Relaxed structures: I4/mmm PbF4(001) on Fm-3m SnF3(100)

2 cells of PbF4(001) on 1 of SnF3(100), with [1-10] along [011]; the film is strained by +1.4% and +1.4% in the plane and −0.3% along its normal. The learned potential PET-MAD placed the film on the substrate, for up to three pairs of terminations. DFT then relaxed up to 6 Å on each side of the interface, with the rest of the substrate held and the rest of the film rigid, and the same atoms of each slab alone.

The interface (70 F, 10 Pb and 10 Sn atoms), relaxed in r2SCAN+rVV10:
90
Lattice="6.1395 0 0 0 6.1395 0 0 0 53.76" pbc="T T F"
F 6.086 0.199 6.91
F 1.417 4.397 8.53
Sn 3.081 2.627 8.592
F 4.707 4.386 8.566
Sn 6.131 5.793 8.739
F 1.4 1.028 9.201
F 4.718 1.019 9.239
F 3.069 3.047 10.735
F 0.011 5.295 10.661
Sn 0 0 12.764
F 1.667 1.667 12.764
F 4.472 1.667 12.764
Sn 3.07 3.07 12.764
F 1.667 4.472 12.764
F 4.472 4.472 12.764
F 3.07 3.07 14.748
F 0 0 15.123
Sn 0 0 17.106
F 1.402 1.402 17.106
F 4.737 1.402 17.106
Sn 3.07 3.07 17.106
F 1.402 4.737 17.106
F 4.737 4.737 17.106
F 0 0 19.089
F 3.07 3.07 19.464
Sn 0 0 21.447
F 1.667 1.667 21.447
F 4.472 1.667 21.447
Sn 3.07 3.07 21.447
F 1.667 4.472 21.447
F 4.472 4.472 21.447
F 3.077 3.078 23.472
F 0.224 6.069 23.567
F 4.774 1.424 25.203
F 4.752 4.787 25.302
F 1.419 1.474 25.383
F 1.449 4.752 25.53
Sn 0.047 0.023 25.558
Sn 3.181 3.033 25.686
F 2.984 0.257 27.32
F 5.886 3.203 27.316
F 6.031 0.135 27.463
F 1.436 1.785 29.21
F 1.454 4.714 29.177
F 4.386 4.735 29.231
Pb 2.91 0.187 29.295
F 4.399 1.77 29.276
Pb 5.981 3.258 29.292
F 5.971 0.198 31.145
F 2.907 3.263 31.156
F 2.873 0.173 31.262
F 6.003 3.285 31.26
Pb 5.974 0.198 33.128
F 1.371 1.729 33.127
F 4.436 1.729 33.129
Pb 2.904 3.268 33.128
F 1.366 4.799 33.129
F 4.441 4.799 33.127
F 2.904 0.195 34.986
F 5.973 3.264 34.986
F 5.973 0.195 35.105
F 2.903 3.265 35.105
Pb 2.904 0.198 36.963
F 1.366 1.729 36.964
F 4.441 1.729 36.962
Pb 5.974 3.268 36.963
F 1.371 4.799 36.962
F 4.436 4.799 36.964
F 5.973 0.195 38.821
F 2.904 3.264 38.821
F 2.903 0.195 38.94
F 5.973 3.265 38.94
Pb 5.974 0.198 40.798
F 1.371 1.729 40.797
F 4.436 1.729 40.798
Pb 2.904 3.268 40.798
F 1.366 4.799 40.798
F 4.441 4.799 40.797
F 2.915 0.198 42.833
F 5.979 0.197 42.767
F 2.909 3.267 42.767
F 5.985 3.268 42.833
Pb 2.912 0.19 44.8
F 1.371 1.72 44.833
F 4.45 1.722 44.837
Pb 5.982 3.26 44.8
F 1.38 4.791 44.837
F 4.441 4.79 44.833
F 2.906 0.189 46.754
F 5.975 3.258 46.754

The strained slab of I4/mmm PbF4(001) alone (40 F and 10 Pb atoms), relaxed in r2SCAN+rVV10:
50
Lattice="6.1395 0 0 0 6.1395 0 0 0 33.6" pbc="T T F"
F 2.898 0.201 7.065
F 5.966 3.271 7.066
Pb 2.899 0.202 9.017
F 1.363 1.736 8.988
F 4.434 1.736 8.988
Pb 5.969 3.272 9.019
F 1.365 4.806 8.987
F 4.433 4.806 8.989
F 2.899 0.205 10.984
F 5.966 0.206 10.996
F 2.895 3.276 10.997
F 5.968 3.274 10.986
Pb 5.964 0.209 12.966
F 1.361 1.74 12.965
F 4.426 1.741 12.966
Pb 2.894 3.279 12.966
F 1.356 4.81 12.966
F 4.431 4.81 12.965
F 2.893 0.206 14.824
F 5.963 3.276 14.824
F 5.963 0.206 14.943
F 2.893 3.276 14.943
Pb 2.894 0.209 16.801
F 1.356 1.741 16.802
F 4.431 1.74 16.8
Pb 5.964 3.279 16.801
F 1.361 4.81 16.8
F 4.426 4.81 16.802
F 5.963 0.206 18.659
F 2.893 3.276 18.659
F 2.893 0.206 18.778
F 5.963 3.276 18.778
Pb 5.964 0.209 20.636
F 1.361 1.74 20.635
F 4.426 1.741 20.637
Pb 2.894 3.279 20.636
F 1.356 4.81 20.637
F 4.431 4.81 20.635
F 5.968 0.208 22.605
F 2.898 3.278 22.605
F 2.905 0.209 22.671
F 5.974 3.279 22.671
Pb 2.902 0.202 24.638
Pb 5.972 3.271 24.638
F 1.361 1.732 24.671
F 4.439 1.733 24.675
F 1.369 4.802 24.675
F 4.431 4.801 24.671
F 2.895 0.2 26.592
F 5.965 3.27 26.592
